Relaxed structures from a DFT study of an O vacancy in amorphous In-Ga-Zn oxide (In:Ga:Zn = 2:1:2)

They can include metastable forms and reference structures, such as a clean host or a free molecule. Learned potentials proposed many of the starting structures, and made any amorphous part.

A periodic cell (Ga14In28O90Zn28, charge +2), relaxed in r2SCAN:
160
Lattice="12.7228 0 0 0 12.7228 0 0 0 12.7228" pbc="T T T"
In 7.977 3.425 0.024
Zn 0.806 6.691 0.194
O 4.989 8.863 0.193
Ga 4.83 10.727 0.164
Zn 6.029 5.649 0.265
Zn 9.167 0.741 0.526
O 12.495 2.458 0.471
O 3.178 4.009 0.543
In 8.632 7.074 0.525
Ga 2.316 12.65 0.537
O 5.336 1.075 0.552
Ga 1.558 2.882 0.619
O 7.937 9.07 0.678
O 9.079 4.982 0.846
O 3.192 11.079 0.984
Ga 11.632 12.171 1.001
Zn 1.406 10.018 1.092
Ga 8.88 10.577 1.055
O 12.445 7.91 1.236
O 10.807 10.484 1.17
O 6.249 4.037 1.284
O 2.571 1.501 1.412
O 0.709 12.023 1.416
In 4.54 2.733 1.601
O 2.519 6.96 1.583
O 7.959 1.791 1.667
O 6.591 6.767 1.805
O 5.759 11.036 1.817
O 10.575 0.629 1.942
In 6.278 8.849 2.015
Zn 2.765 5.158 2.117
In 6.394 0.325 2.179
Zn 11.717 2.248 2.186
O 1.291 3.907 2.32
O 9.604 7.384 2.411
Ga 11.441 7.678 2.744
In 9.812 5.148 2.765
O 8.758 11.083 2.809
O 1.744 9.531 2.901
Ga 2.744 8.015 3.085
Zn 4.06 10.852 3.128
O 4.433 8.794 3.245
Zn 1.21 12.668 3.225
O 5.098 1.683 3.327
O 10.409 3.228 3.279
O 4.204 4.63 3.315
In 6.196 5.312 3.287
O 11.588 6.009 3.488
In 8.938 1.696 3.562
Zn 10.507 10.877 3.611
O 0.195 1.61 3.74
O 11.514 9.093 3.927
Ga 1.181 3.19 3.973
O 7.193 8.856 3.966
O 12.238 11.767 4.026
O 2.916 12.172 3.972
O 7.386 0.315 4.06
O 8.132 5.483 4.092
Zn 8.577 7.534 4.123
Zn 0.533 10.127 4.219
Zn 3.552 1.212 4.503
O 2.411 7.065 4.615
In 7.672 10.98 4.66
O 5.552 10.812 4.855
Zn 6.258 1.683 5.045
Zn 3.51 5.447 5.001
O 2.456 2.653 5.195
Zn 11.057 3.205 5.219
O 0.145 4.117 5.208
O 5.421 6.206 5.246
In 5.454 8.541 5.198
O 10.106 1.41 5.298
O 7.757 2.882 5.263
In 11.985 0.57 5.425
Zn 11.796 5.823 5.381
O 9.618 10.741 5.506
O 9.459 7.535 5.81
Zn 8.444 4.696 5.933
In 11.011 8.91 5.996
O 4.838 0.934 6.09
O 0.664 9.898 6.132
O 10.359 4.665 6.288
In 1.829 8.184 6.286
In 4.287 11.497 6.329
O 12.452 7.318 6.375
O 3.766 9.195 6.421
Zn 8.63 1.747 6.684
O 2.835 5.04 6.797
In 1.268 3.5 6.924
O 6.537 8.563 7.013
O 7.979 12.659 7.008
O 12.144 2.206 7.09
In 5.653 5.326 7.174
Zn 8.186 7.583 7.226
O 11.837 12.274 7.21
O 2.653 12.404 7.157
In 9.773 11.573 7.557
O 7.676 5.618 7.657
In 1.003 11.334 7.677
In 3.935 1.74 7.758
O 5.372 3.383 7.891
O 10.609 9.666 7.863
O 9.092 2.746 8.233
Zn 12.637 6.706 8.189
O 5.422 11.367 8.169
In 10.798 3.902 8.251
O 0.053 4.777 8.289
O 1.796 7.456 8.284
In 4.838 8.809 8.305
Ga 2.937 5.984 8.39
O 4.643 6.643 8.421
O 2.172 2.515 8.546
Ga 6.989 12.264 8.536
Ga 11.839 1.075 8.609
O 8.895 7.846 9.174
O 8.314 11.111 9.232
O 0.658 0.299 9.315
O 10.242 0.274 9.267
O 3.24 9.753 9.343
O 0.393 10.226 9.288
Ga 10.569 8.783 9.438
Zn 6.408 3.124 9.475
Zn 7.713 9.361 9.512
O 3.867 0.71 9.648
O 6.946 1.032 9.7
Zn 4.088 11.4 9.709
O 10.256 5.265 9.783
In 8.245 5.791 9.837
O 11.97 7.584 9.795
Zn 8.89 1.837 9.923
O 11.811 2.612 9.873
O 2.469 5.101 9.882
O 5.998 8.959 9.993
Ga 2.107 1.261 10.12
In 1.571 8.746 10.098
In 0.69 4.037 10.205
O 7.742 3.895 10.626
O 10.582 10.011 10.806
Zn 9.602 11.729 10.782
In 0.193 11.589 10.854
O 5.178 2.976 11.023
Ga 11.268 6.215 10.958
In 5.396 0.918 11.216
O 1.905 2.73 11.341
In 3.738 4.361 11.275
Zn 5.838 7.764 11.364
O 5.151 11.584 11.351
O 1.99 12.616 11.486
O 7.361 6.547 11.636
O 1.971 7.512 11.631
Zn 11.385 1.967 11.693
O 12.665 5.333 11.732
O 9.391 2.067 11.829
O 4.625 6.204 11.853
O 11.465 12.642 11.925
O 10.322 7.357 12.018
O 0.614 9.916 12.079
In 11.45 9.062 12.476
O 8.587 11.835 12.473
Zn 3.512 7.604 12.702

A periodic cell (Ga14In28O90Zn28, charge +2), relaxed in HSE06:
160
Lattice="12.7228 0 0 0 12.7228 0 0 0 12.7228" pbc="T T T"
In 7.995 3.434 0.036
Zn 0.796 6.707 0.185
O 4.983 8.874 0.206
Ga 4.823 10.735 0.179
Zn 6.055 5.658 0.257
Zn 9.162 0.748 0.532
O 5.38 1.102 0.537
O 12.495 2.478 0.471
O 3.185 3.998 0.533
In 8.645 7.092 0.524
Ga 2.304 12.646 0.526
Ga 1.561 2.875 0.613
O 7.928 9.072 0.704
O 9.065 5.001 0.855
O 3.18 11.081 0.976
Ga 11.627 12.154 0.966
Zn 1.396 10.027 1.097
O 10.801 10.473 1.146
Ga 8.882 10.576 1.059
O 12.421 7.91 1.23
O 6.254 4.037 1.267
O 2.588 1.499 1.374
O 0.698 12.032 1.404
In 4.555 2.732 1.578
O 2.525 6.956 1.597
O 7.966 1.796 1.685
O 6.568 6.778 1.815
O 5.746 11.055 1.829
O 10.589 0.613 1.909
In 6.263 8.854 2.022
Zn 2.776 5.146 2.112
In 6.388 0.341 2.178
Zn 11.697 2.234 2.179
O 1.311 3.89 2.321
O 9.595 7.384 2.409
Ga 11.428 7.683 2.739
In 9.8 5.156 2.762
O 8.764 11.073 2.812
O 1.72 9.515 2.903
Ga 2.741 8.019 3.092
Zn 4.043 10.861 3.135
Zn 1.177 12.67 3.217
O 5.091 1.691 3.312
O 10.383 3.236 3.264
O 4.215 4.653 3.32
In 6.185 5.332 3.284
O 4.424 8.81 3.259
O 11.563 6.016 3.484
In 8.897 1.739 3.59
Zn 10.501 10.881 3.638
O 0.169 1.613 3.746
O 11.494 9.085 3.94
O 2.893 12.187 3.937
O 7.379 0.312 4.049
Ga 1.175 3.177 3.968
O 7.171 8.86 3.964
O 12.234 11.767 4.049
O 8.118 5.473 4.078
Zn 8.557 7.535 4.112
Zn 0.515 10.116 4.23
Zn 3.548 1.198 4.508
O 2.417 7.082 4.629
In 7.665 10.978 4.636
O 5.561 10.813 4.895
Zn 6.244 1.673 5.041
Zn 3.518 5.467 5.013
O 2.434 2.633 5.189
Zn 11.06 3.214 5.199
O 0.15 4.109 5.204
In 5.45 8.555 5.208
O 10.106 1.425 5.283
O 7.753 2.873 5.266
O 5.43 6.197 5.265
In 11.968 0.576 5.427
Zn 11.819 5.816 5.37
O 9.582 10.734 5.515
O 9.43 7.536 5.804
Zn 8.455 4.706 5.927
In 10.986 8.882 5.994
O 4.825 0.937 6.103
O 0.686 9.885 6.135
O 10.366 4.658 6.29
In 1.838 8.186 6.295
O 12.444 7.32 6.371
O 3.778 9.175 6.443
In 4.321 11.489 6.379
Zn 8.651 1.765 6.697
O 2.816 5.02 6.792
In 1.265 3.477 6.915
O 6.517 8.535 7.017
O 8.011 12.685 7.039
O 12.149 2.194 7.085
In 5.665 5.324 7.181
Zn 8.172 7.568 7.233
O 2.663 12.347 7.163
O 11.836 12.272 7.2
In 9.779 11.567 7.554
O 7.672 5.609 7.673
In 0.99 11.33 7.658
In 3.969 1.76 7.776
O 10.623 9.666 7.848
O 5.395 3.387 7.888
Zn 12.644 6.695 8.178
O 5.457 11.398 8.188
O 9.105 2.761 8.254
In 10.803 3.909 8.254
O 0.056 4.762 8.291
O 1.805 7.442 8.277
In 4.834 8.748 8.313
Ga 2.923 5.951 8.382
O 4.628 6.604 8.419
O 2.191 2.5 8.518
Ga 11.845 1.078 8.609
Ga 7.02 12.283 8.554
O 8.892 7.848 9.167
O 8.332 11.111 9.229
O 0.66 0.303 9.308
O 10.252 0.274 9.258
O 0.442 10.232 9.291
Ga 10.563 8.776 9.419
O 3.285 9.717 9.367
Zn 6.42 3.123 9.493
Zn 7.711 9.37 9.508
O 3.871 0.706 9.639
O 6.96 1.038 9.726
Zn 4.123 11.38 9.71
O 10.246 5.267 9.78
O 11.954 7.576 9.77
Zn 8.918 1.811 9.923
O 11.814 2.617 9.869
O 2.466 5.09 9.888
In 8.247 5.799 9.853
O 6.007 8.93 9.976
Ga 2.113 1.265 10.102
In 1.601 8.742 10.08
In 0.683 4.041 10.211
O 7.702 3.943 10.669
O 10.577 9.987 10.791
In 0.228 11.592 10.845
Zn 9.626 11.712 10.786
Ga 11.262 6.224 10.943
O 5.13 2.964 10.984
In 5.385 0.923 11.21
O 1.889 2.728 11.325
In 3.74 4.372 11.277
Zn 5.852 7.798 11.399
O 5.143 11.598 11.374
O 1.996 12.623 11.474
O 7.378 6.582 11.644
O 1.965 7.554 11.643
Zn 11.392 1.964 11.694
O 12.662 5.351 11.71
O 9.388 2.079 11.835
O 4.634 6.202 11.855
O 11.482 12.63 11.894
O 10.33 7.359 12.019
O 0.595 9.934 12.086
In 11.453 9.065 12.459
O 8.605 11.833 12.479
Zn 3.515 7.579 12.712

A periodic cell (Ga14In28O90Zn28, charge +2), relaxed in r2SCAN:
160
Lattice="12.7228 0 0 0 12.7228 0 0 0 12.7228" pbc="T T T"
O 4.861 9.148 0.242
Zn 8.782 0.99 0.263
Zn 0.913 6.743 0.309
Ga 4.686 11.169 0.347
In 8.236 6.969 0.429
O 5.176 0.417 0.465
O 12.585 2.556 0.474
O 7.718 9.145 0.514
Ga 1.88 12.6 0.482
Ga 1.655 2.891 0.697
O 3.446 3.808 0.682
Zn 1.382 9.656 0.753
O 2.913 11.113 0.861
O 8.682 4.984 0.958
O 7.98 12.047 0.951
Ga 11.358 12.232 1.052
O 12.386 8.027 1.171
O 10.532 10.529 1.267
O 2.492 1.355 1.407
In 4.547 2.192 1.351
Ga 8.661 10.47 1.431
O 0.409 12.111 1.497
O 6.405 6.797 1.585
O 2.531 6.868 1.619
O 7.636 1.984 1.651
O 10.427 0.826 1.955
Zn 11.734 2.378 2.138
Zn 3.106 5.091 2.113
In 5.904 8.801 2.064
O 5.433 10.981 2.127
In 6.51 0.148 2.232
O 1.474 3.961 2.338
O 9.522 7.471 2.294
Ga 11.375 7.733 2.662
In 9.615 5.303 2.799
O 1.69 9.545 2.756
Zn 3.534 10.755 2.969
Ga 2.573 7.952 3.12
Zn 1.109 0.019 3.214
In 9.026 1.822 3.224
O 10.462 3.439 3.197
O 5.112 1.573 3.278
O 8.658 10.289 3.293
O 11.556 6.101 3.448
O 4.349 5.024 3.524
In 6.23 5.952 3.518
O 4.192 8.787 3.478
O 0.189 1.738 3.706
Zn 10.549 10.81 3.776
O 6.799 8.081 3.892
Zn 8.697 8.316 3.895
Ga 1.281 3.232 3.98
O 11.581 9.061 3.952
O 7.564 0.446 4.093
O 7.984 5.011 4.124
O 12.166 11.849 4.078
O 2.771 12.164 4.079
Zn 0.556 10.217 4.167
Zn 3.595 1.186 4.545
O 2.022 7.06 4.683
Zn 0.083 6.151 4.902
Zn 6.323 1.658 5.125
O 10.034 1.688 5.128
Zn 11.091 3.641 5.093
Zn 3.472 5.652 5.117
In 7.837 11.325 5.095
O 2.526 2.676 5.21
O 0.305 4.254 5.21
O 5.861 10.711 5.185
In 11.895 0.805 5.353
In 5.466 8.601 5.402
O 5.292 6.423 5.585
O 9.373 7.691 5.561
O 9.782 10.724 5.652
Zn 8.32 4.535 5.976
In 11.066 8.785 6.026
O 4.857 0.864 6.128
O 0.766 10.01 6.089
In 4.306 11.451 6.345
O 7.368 2.793 6.36
O 10.167 4.509 6.51
O 12.559 7.311 6.464
In 1.833 8.292 6.491
O 3.777 9.178 6.612
Zn 8.916 1.632 6.712
O 8.102 12.52 6.923
O 12.327 2.301 7.04
In 1.464 3.478 6.999
O 2.922 5.211 6.969
Zn 8.174 7.386 6.957
O 11.82 12.412 7.069
In 5.437 5.317 7.331
O 6.633 8.586 7.269
O 7.536 5.59 7.547
O 2.855 12.302 7.478
In 0.971 11.497 7.634
In 9.968 11.441 7.668
O 10.749 9.528 7.911
In 4.154 1.545 8.04
O 5.091 3.508 8.214
O 5.385 11.107 8.233
In 11.058 3.841 8.256
Zn 12.661 6.709 8.311
Ga 6.938 12.107 8.347
O 9.911 2 8.36
Zn 6.892 2.829 8.365
O 0.27 4.796 8.391
Ga 11.77 1.125 8.548
O 1.815 7.53 8.517
In 4.848 8.893 8.534
O 2.342 2.46 8.626
Ga 2.937 6.05 8.657
O 4.7 6.694 8.789
O 6.277 1.004 8.945
O 8.984 7.657 8.948
Zn 7.69 9.139 8.941
O 8.226 10.968 9.069
O 0.658 0.36 9.159
O 0.421 10.304 9.217
O 10.724 12.411 9.422
In 8.441 5.623 9.5
Ga 10.48 8.697 9.493
O 3.37 9.709 9.739
O 10.43 5.149 9.828
Zn 4.033 11.473 9.809
O 7.862 3.585 9.861
O 11.94 7.598 9.92
O 12 2.606 9.976
O 3.87 0.677 10.062
Zn 9.012 1.958 10.112
O 2.634 5.066 10.121
Ga 2.036 1.244 10.168
O 6.29 8.572 10.163
In 1.489 8.944 10.277
In 0.812 4.066 10.362
Zn 5.788 6.779 10.68
Zn 9.308 11.736 10.688
In 12.447 11.717 10.661
O 10.168 9.934 10.844
O 8.052 0.476 11.06
Ga 11.252 6.217 11.085
In 5.921 0.78 11.157
O 7.471 5.93 11.339
O 2.097 2.75 11.444
In 4.026 4.14 11.393
O 5.471 11.328 11.358
O 1.506 12.692 11.469
Zn 6.419 9.611 11.747
Zn 11.373 2.06 11.783
O 0.051 5.479 11.801
O 4.586 6.064 11.9
O 11.092 0.019 12.027
O 9.472 2.562 11.974
O 5.736 2.898 11.95
O 0.182 10.099 11.981
O 10.129 7.276 12.078
O 1.972 8.138 12.106
In 7.744 3.838 12.19
In 11.148 9.094 12.51
Zn 3.734 7.563 12.676

A periodic cell (Ga14In28O90Zn28, charge +2), relaxed in HSE06:
160
Lattice="12.7228 0 0 0 12.7228 0 0 0 12.7228" pbc="T T T"
Zn 8.746 1.02 0.274
Zn 0.9 6.759 0.306
O 4.849 9.169 0.267
In 8.235 6.98 0.422
Ga 4.683 11.203 0.378
O 5.168 0.483 0.494
O 12.551 2.603 0.475
O 7.706 9.147 0.523
Ga 1.837 12.572 0.464
Ga 1.624 2.888 0.682
O 3.488 3.741 0.696
Zn 1.36 9.654 0.757
O 8.658 4.993 0.924
O 2.907 11.128 0.862
O 7.966 12.047 0.958
Ga 11.327 12.223 1.021
O 12.363 8.031 1.167
O 10.506 10.526 1.229
O 2.397 1.33 1.419
Ga 8.647 10.473 1.435
In 4.401 2.105 1.507
O 0.372 12.088 1.472
O 6.416 6.822 1.591
O 2.53 6.864 1.621
O 7.653 1.953 1.721
O 10.426 0.82 1.941
Zn 11.707 2.382 2.138
Zn 3.131 5.085 2.088
In 5.892 8.813 2.069
O 5.428 11.007 2.138
In 6.525 0.161 2.247
O 1.515 3.936 2.337
O 9.513 7.454 2.291
Ga 11.361 7.726 2.661
In 9.592 5.287 2.767
O 1.677 9.533 2.754
Zn 3.511 10.762 2.976
Ga 2.574 7.955 3.117
Zn 1.068 0.037 3.174
In 9.047 1.779 3.248
O 10.429 3.438 3.203
O 8.662 10.292 3.296
O 5.087 1.521 3.35
O 11.539 6.095 3.44
O 4.358 5.052 3.517
In 6.229 5.968 3.508
O 4.185 8.801 3.477
O 0.163 1.752 3.707
Zn 10.548 10.799 3.802
O 6.775 8.095 3.893
Zn 8.679 8.308 3.881
Ga 1.275 3.224 3.981
O 11.573 9.047 3.963
O 2.712 12.172 4.041
O 7.564 0.424 4.116
O 7.982 5.056 4.114
O 12.161 11.848 4.082
Zn 0.557 10.22 4.183
Zn 3.557 1.122 4.636
O 2.031 7.075 4.686
Zn 0.082 6.154 4.89
O 10.059 1.661 5.122
Zn 11.099 3.643 5.087
Zn 3.477 5.67 5.119
In 7.838 11.32 5.111
Zn 6.32 1.635 5.156
O 2.499 2.653 5.22
O 0.313 4.259 5.201
O 5.873 10.701 5.236
In 11.913 0.798 5.358
In 5.459 8.601 5.41
O 5.293 6.433 5.589
O 9.35 7.697 5.555
O 9.765 10.71 5.663
Zn 8.327 4.535 5.96
In 11.043 8.752 6.022
O 0.827 10.015 6.092
O 4.86 0.837 6.172
O 7.399 2.781 6.345
In 4.354 11.422 6.432
O 10.17 4.474 6.519
O 12.561 7.32 6.457
In 1.84 8.288 6.498
O 3.791 9.158 6.637
Zn 8.943 1.627 6.709
O 8.122 12.513 6.937
O 12.345 2.295 7.034
In 1.471 3.47 6.999
O 2.921 5.205 6.968
Zn 8.153 7.406 6.954
O 11.842 12.405 7.062
In 5.446 5.335 7.325
O 6.612 8.585 7.285
O 7.536 5.6 7.528
O 2.864 12.274 7.481
In 0.984 11.491 7.633
In 9.989 11.431 7.662
O 10.779 9.527 7.892
In 4.175 1.556 8.06
O 5.109 3.509 8.138
Zn 6.9 2.846 8.349
In 11.072 3.828 8.26
Zn 12.673 6.701 8.302
O 5.424 11.103 8.283
O 9.942 1.983 8.362
O 0.281 4.785 8.392
Ga 6.969 12.124 8.371
Ga 11.782 1.12 8.541
O 1.831 7.516 8.517
O 2.357 2.445 8.612
In 4.844 8.87 8.55
Ga 2.942 6.024 8.659
O 4.702 6.678 8.792
O 8.984 7.681 8.931
O 6.291 1.016 8.952
Zn 7.673 9.15 8.96
O 8.25 10.969 9.068
O 0.664 0.362 9.154
O 0.457 10.312 9.224
O 10.747 12.393 9.405
In 8.469 5.648 9.457
Ga 10.488 8.706 9.474
O 3.389 9.706 9.749
O 7.921 3.616 9.799
O 10.445 5.17 9.797
Zn 4.067 11.471 9.839
O 11.935 7.6 9.9
O 12.015 2.618 9.974
O 3.878 0.687 10.064
Zn 9.006 1.956 10.103
O 2.667 5.017 10.113
Ga 2.041 1.249 10.158
O 6.275 8.579 10.181
In 1.513 8.95 10.271
In 0.82 4.076 10.363
In 12.458 11.717 10.649
Zn 5.787 6.77 10.683
Zn 9.33 11.748 10.681
O 10.171 9.923 10.831
O 8.046 0.479 11.061
Ga 11.253 6.229 11.066
In 5.92 0.826 11.17
O 7.494 5.953 11.292
In 4.053 4.131 11.42
O 5.467 11.371 11.404
O 2.077 2.754 11.455
O 1.506 12.695 11.454
Zn 11.359 2.076 11.777
O 5.802 2.946 11.78
O 0.054 5.494 11.777
Zn 6.389 9.625 11.762
O 4.572 6.067 11.902
O 11.097 0.023 12
O 9.448 2.576 11.964
O 0.172 10.102 11.974
In 7.754 3.886 12.099
O 10.136 7.277 12.075
O 1.966 8.146 12.098
In 11.143 9.096 12.493
Zn 3.729 7.576 12.681

A periodic cell (Ga14In28O90Zn28, charge +2), relaxed in r2SCAN:
160
Lattice="12.7228 0 0 0 12.7228 0 0 0 12.7228" pbc="T T T"
In 7.927 3.441 0.035
Zn 6.018 5.742 0.189
Zn 0.857 6.701 0.199
O 4.998 8.898 0.244
Ga 4.774 10.758 0.228
Zn 9.094 0.735 0.506
O 12.437 2.45 0.48
Ga 2.217 12.611 0.524
O 5.258 1.045 0.584
O 3.136 3.912 0.57
In 8.651 7.03 0.59
O 7.82 9.063 0.581
Ga 1.509 2.837 0.656
O 9.085 4.952 0.88
Ga 8.813 10.56 1.023
O 3.119 11.056 0.998
Ga 11.562 12.145 0.988
Zn 1.339 9.939 1.084
O 10.731 10.452 1.141
O 12.483 7.938 1.248
O 6.218 4.091 1.268
O 0.628 11.952 1.406
O 2.452 1.421 1.473
O 2.574 6.957 1.539
In 4.541 2.743 1.628
O 7.897 1.779 1.668
O 6.599 6.8 1.807
O 10.502 0.603 1.931
O 5.689 11.028 1.883
Zn 2.748 5.145 2.082
In 6.23 8.864 2.114
In 6.326 0.309 2.212
Zn 11.654 2.223 2.185
O 1.256 3.913 2.33
O 9.619 7.42 2.415
Ga 11.466 7.673 2.747
In 9.818 5.128 2.793
O 8.702 10.979 2.799
O 1.798 9.529 2.903
Ga 2.755 7.965 3.072
Zn 3.821 10.775 3.072
Zn 1.17 0.002 3.165
O 10.378 3.207 3.307
O 4.189 4.646 3.314
In 6.18 5.326 3.254
O 4.414 8.792 3.322
O 5.054 1.678 3.355
O 11.579 6.006 3.498
In 8.892 1.692 3.562
Zn 10.482 10.832 3.579
O 0.134 1.62 3.733
O 11.545 9.09 3.92
Ga 1.136 3.195 3.979
O 7.186 8.815 4.028
O 12.205 11.755 3.993
O 2.831 12.153 3.977
O 7.361 0.292 4.06
O 8.118 5.476 4.084
Zn 8.588 7.518 4.12
Zn 0.559 10.156 4.201
Zn 3.503 1.17 4.529
O 2.383 7.041 4.609
In 7.672 10.981 4.696
Zn 3.499 5.444 5.006
O 5.607 10.744 4.996
Zn 6.223 1.653 5.068
O 2.398 2.617 5.193
O 0.11 4.115 5.226
O 10.064 1.387 5.3
O 7.719 2.858 5.256
Zn 11.04 3.174 5.261
O 5.42 6.212 5.274
In 5.481 8.532 5.305
In 11.943 0.542 5.397
Zn 11.747 5.817 5.406
O 9.625 10.732 5.489
O 9.534 7.501 5.767
Zn 8.408 4.647 5.914
In 11.058 8.915 5.994
O 4.803 0.9 6.098
O 0.675 9.876 6.115
O 10.317 4.645 6.305
In 1.83 8.149 6.297
O 12.458 7.298 6.392
In 4.308 11.453 6.397
O 3.792 9.112 6.522
Zn 8.611 1.748 6.692
O 2.813 4.998 6.793
In 1.235 3.468 6.934
O 7.957 12.66 6.984
O 12.101 2.193 7.081
In 5.634 5.242 7.168
Zn 8.25 7.424 7.153
O 6.621 8.557 7.168
O 11.822 12.259 7.189
O 2.657 12.358 7.18
In 9.765 11.568 7.53
O 7.656 5.557 7.638
In 0.98 11.325 7.663
In 3.924 1.692 7.79
O 10.597 9.655 7.85
O 5.381 3.313 7.906
Zn 12.63 6.685 8.209
O 5.422 11.393 8.221
O 9.048 2.727 8.264
In 10.736 3.915 8.289
O 0.009 4.752 8.308
O 1.797 7.422 8.301
Ga 2.904 5.917 8.403
O 4.621 6.544 8.417
In 4.767 8.66 8.447
O 2.147 2.463 8.542
Ga 6.992 12.28 8.534
Ga 11.809 1.07 8.598
Zn 7.579 9.319 8.934
O 8.891 7.809 9.101
O 8.304 11.068 9.15
O 10.222 0.241 9.258
O 0.614 0.278 9.306
O 0.372 10.208 9.262
Ga 10.518 8.764 9.424
O 3.235 9.715 9.42
Zn 6.417 3.118 9.512
O 3.834 0.666 9.679
O 6.959 1.008 9.735
Zn 4.096 11.361 9.741
O 10.201 5.259 9.831
O 11.936 7.575 9.8
Zn 8.9 1.749 9.92
O 11.761 2.594 9.879
O 2.432 5.026 9.882
In 8.192 5.87 9.884
O 6.081 8.959 9.986
Ga 2.068 1.22 10.127
In 1.524 8.736 10.109
In 0.646 4.008 10.231
O 7.639 4.018 10.686
Zn 9.5 11.64 10.743
O 10.579 10.001 10.788
In 0.104 11.563 10.827
O 5.159 2.907 11.023
Ga 11.255 6.203 10.973
In 5.38 0.879 11.239
In 3.702 4.277 11.291
O 1.854 2.678 11.355
O 5.15 11.549 11.396
O 1.924 12.564 11.475
O 1.988 7.527 11.629
Zn 11.333 1.948 11.7
O 12.664 5.343 11.747
O 7.375 6.691 11.686
Zn 6.482 8.452 11.699
O 9.326 2.074 11.822
O 4.568 6.059 11.823
O 11.406 12.633 11.921
O 10.314 7.338 12.052
O 0.574 9.896 12.052
O 8.52 11.82 12.448
Zn 3.635 7.549 12.542
In 11.428 9.039 12.466

A periodic cell (Ga14In28O90Zn28, charge +2), relaxed in HSE06:
160
Lattice="12.7228 0 0 0 12.7228 0 0 0 12.7228" pbc="T T T"
In 7.975 3.463 0.044
Zn 6.05 5.752 0.172
Zn 0.849 6.715 0.189
O 4.997 8.899 0.248
Ga 4.759 10.751 0.237
Zn 9.077 0.742 0.515
O 12.425 2.478 0.479
Ga 2.157 12.545 0.494
O 5.278 1.099 0.594
O 3.161 3.819 0.594
In 8.655 7.053 0.589
O 7.806 9.071 0.593
Ga 1.508 2.786 0.682
O 9.1 4.984 0.883
Ga 11.539 12.114 0.945
Ga 8.803 10.562 1.026
O 3.088 11.015 0.973
Zn 1.276 9.879 1.082
O 10.706 10.43 1.1
O 12.483 7.976 1.237
O 6.279 4.114 1.271
O 0.586 11.877 1.383
O 2.334 1.319 1.497
O 2.567 6.937 1.559
O 7.893 1.78 1.69
In 4.639 2.797 1.659
O 6.594 6.823 1.808
O 10.511 0.582 1.89
O 5.671 11.042 1.88
Zn 2.769 5.116 2.065
In 6.205 8.877 2.121
In 6.303 0.309 2.218
Zn 11.615 2.214 2.173
O 1.276 3.896 2.33
O 9.622 7.435 2.406
Ga 11.463 7.699 2.736
In 9.823 5.149 2.79
O 8.708 10.972 2.8
O 1.794 9.507 2.908
Zn 3.69 10.753 3.026
Zn 1.154 0.073 3.085
Ga 2.758 7.948 3.086
O 10.343 3.223 3.291
O 4.231 4.669 3.302
In 6.194 5.379 3.261
O 4.402 8.806 3.336
O 5.042 1.676 3.361
O 11.572 6.032 3.486
In 8.842 1.741 3.591
Zn 10.482 10.848 3.599
O 0.091 1.644 3.736
O 11.544 9.101 3.925
Ga 1.124 3.192 3.977
O 7.164 8.815 4.02
O 12.202 11.774 3.987
O 2.776 12.159 3.95
O 7.35 0.29 4.051
O 8.125 5.484 4.074
Zn 8.588 7.541 4.107
Zn 0.565 10.191 4.202
Zn 3.484 1.14 4.547
O 2.396 7.042 4.631
In 7.678 10.983 4.678
Zn 3.52 5.454 5.02
Zn 6.208 1.641 5.073
O 5.657 10.734 5.087
O 2.376 2.604 5.184
Zn 11.046 3.186 5.243
O 0.118 4.121 5.227
O 10.063 1.408 5.281
O 7.711 2.857 5.261
O 5.434 6.205 5.296
In 5.487 8.552 5.325
In 11.924 0.545 5.379
Zn 11.776 5.82 5.391
O 9.605 10.744 5.493
O 9.52 7.526 5.761
Zn 8.421 4.656 5.907
In 11.062 8.901 5.985
O 4.787 0.905 6.119
O 0.699 9.865 6.105
O 10.328 4.648 6.301
In 1.845 8.152 6.31
O 12.464 7.302 6.392
In 4.352 11.451 6.455
O 3.809 9.08 6.552
Zn 8.634 1.77 6.704
O 2.817 4.976 6.801
In 1.24 3.451 6.927
O 7.988 12.694 7.02
O 12.104 2.194 7.072
In 5.647 5.247 7.186
Zn 8.252 7.417 7.159
O 6.609 8.528 7.186
O 2.675 12.3 7.19
O 11.825 12.264 7.163
In 9.774 11.569 7.525
O 7.658 5.553 7.644
In 0.971 11.325 7.631
In 3.961 1.714 7.82
O 10.607 9.659 7.825
O 5.409 3.32 7.906
Zn 12.646 6.678 8.205
O 9.069 2.749 8.277
In 10.751 3.926 8.283
O 0.02 4.742 8.316
O 1.814 7.406 8.303
O 5.459 11.432 8.254
Ga 2.897 5.884 8.412
O 4.615 6.507 8.442
O 2.163 2.445 8.516
In 4.768 8.607 8.469
Ga 11.813 1.079 8.586
Ga 7.028 12.306 8.56
Zn 7.561 9.33 8.917
O 8.884 7.813 9.096
O 8.321 11.065 9.142
O 10.232 0.246 9.239
O 0.417 10.207 9.239
O 0.609 0.279 9.287
Ga 10.511 8.762 9.393
Zn 6.434 3.122 9.531
O 3.28 9.685 9.453
O 3.836 0.667 9.682
O 6.977 1.018 9.773
O 10.195 5.26 9.823
O 11.915 7.571 9.776
Zn 4.128 11.348 9.752
Zn 8.927 1.747 9.92
O 11.768 2.598 9.875
O 2.432 5 9.896
In 8.202 5.88 9.894
O 6.083 8.958 9.988
Ga 2.066 1.214 10.107
In 1.554 8.746 10.103
In 0.639 4.006 10.246
O 7.617 4.061 10.724
Zn 9.506 11.628 10.743
O 10.577 9.991 10.754
In 0.108 11.552 10.791
O 5.128 2.899 10.983
Ga 11.248 6.212 10.955
In 5.369 0.892 11.253
In 3.681 4.244 11.314
O 1.842 2.664 11.351
O 5.136 11.577 11.429
O 1.911 12.546 11.445
O 1.988 7.563 11.643
Zn 11.343 1.936 11.7
O 12.66 5.364 11.726
O 7.386 6.718 11.686
Zn 6.501 8.489 11.708
O 9.331 2.085 11.832
O 4.532 6.004 11.888
O 11.416 12.616 11.885
O 0.549 9.889 12.018
O 10.319 7.337 12.054
In 11.415 9.043 12.427
O 8.526 11.821 12.451
Zn 3.636 7.534 12.555
